Relaxed structures: Eu on GaP(110)

The contact is strained to fit the semiconductor's face, in one or more orientations, and the learned potential PET-MAD chose the terminations. DFT then relaxed each cell, with the semiconductor's middle held.

A periodic cell with two interfaces (Eu20Ga41P46), relaxed in r2SCAN:
107
Lattice="3.8537 5.45 0 -7.7075 5.45 0 -1.0969 -3.674 41.1798" pbc="T T T"
Ga -1.927 2.725 0
Ga 1.927 2.725 0
P -3.854 4.088 0
P 0 4.088 0
Ga -1.927 8.175 0
P -3.854 9.537 0
Ga 0 0 1.927
P -1.927 1.363 1.927
Ga -3.854 5.45 1.927
Ga 0 5.45 1.927
P -5.781 6.812 1.927
P -1.927 6.812 1.927
Ga -1.927 2.725 3.854
Ga 1.927 2.725 3.854
P -3.854 4.087 3.854
P 0 4.088 3.854
Ga -1.927 8.175 3.854
P -3.854 9.537 3.854
Ga 0.008 0.008 5.796
P -1.926 1.372 5.818
Ga -3.861 5.45 5.774
Ga -0.005 5.453 5.786
P -5.777 6.837 5.797
P -1.935 6.811 5.79
Ga 1.928 2.789 7.708
P -3.859 4.08 7.687
P -0.019 4.119 7.729
Ga -1.939 8.143 7.737
P -3.827 9.567 7.75
Ga -1.923 2.723 7.781
P -5.781 6.911 9.637
Ga 0.027 0.036 9.696
P -1.931 1.343 9.74
Ga -4.037 5.34 9.677
Ga -0.024 5.454 9.68
P -1.941 6.872 9.796
Ga -5.117 3.467 11.145
Ga 2.101 2.772 11.591
P -0.017 4.11 11.615
P -7.493 4.221 11.728
Ga -1.616 2.297 11.906
Eu -2.479 5.697 12.629
P -3.739 2.778 12.94
Ga -0.17 0.642 13.319
P -5.506 6.898 13.593
Eu 0.746 3.888 14.306
Eu -5.762 4.144 14.539
Eu -2.322 2.284 15.376
P -0.851 -0.328 15.572
P -1.946 5.362 15.651
Eu -4.23 7.548 16.372
P -5.111 1.808 16.721
Eu 0.332 4.936 17.677
Eu -3.837 4.179 17.893
Eu 0.39 0.767 18.001
Eu -1.891 7.061 19.954
Eu -1.759 2.857 20.783
Eu 2.406 3.854 20.824
Eu -5.302 5.275 21.293
Eu -3.141 7.556 23.508
Eu 0.234 1.611 23.86
Eu 0.132 5.38 23.979
Eu -3.341 3.777 24.132
P -5.019 6.227 25.23
P -4.949 2.031 25.769
P -0.908 3.394 25.88
Eu -6.872 4.163 26.162
Eu -2.731 5.515 27.088
Eu -2.5 1.374 27.259
Eu 1.275 2.304 27.764
Ga -4.987 2.673 28.244
P -0.9 -0.757 28.287
P -4.726 0.517 29.456
Ga -6.575 4.24 29.453
P -4.861 5.921 29.492
Ga -3.184 4.186 29.648
Ga -2.406 -0.247 30.102
P 0.8 3.149 31.346
Ga -1.264 1.629 31.466
Ga -4.98 1.733 31.538
P -6.882 3.137 31.516
Ga -4.962 7.228 31.457
P -3.065 3.124 31.691
Ga -3.028 -1.02 33.416
P -4.971 5.906 33.441
P -4.942 0.38 33.465
P -1.103 0.395 33.491
Ga -6.871 4.508 33.452
Ga -3.054 4.545 33.532
Ga -4.949 1.766 35.387
Ga -1.104 1.766 35.399
P -6.873 3.139 35.384
P -3.03 3.138 35.415
P 0.821 3.131 35.389
Ga -4.956 7.229 35.39
Ga -3.024 -0.949 37.326
P -4.951 0.414 37.326
P -1.097 0.414 37.326
Ga -6.878 4.501 37.326
Ga -3.024 4.501 37.326
P -4.951 5.864 37.326
Ga -4.951 1.776 39.253
Ga -1.097 1.776 39.253
P -6.878 3.139 39.253
P -3.024 3.139 39.253
P 0.83 3.139 39.253
Ga -4.951 7.226 39.253
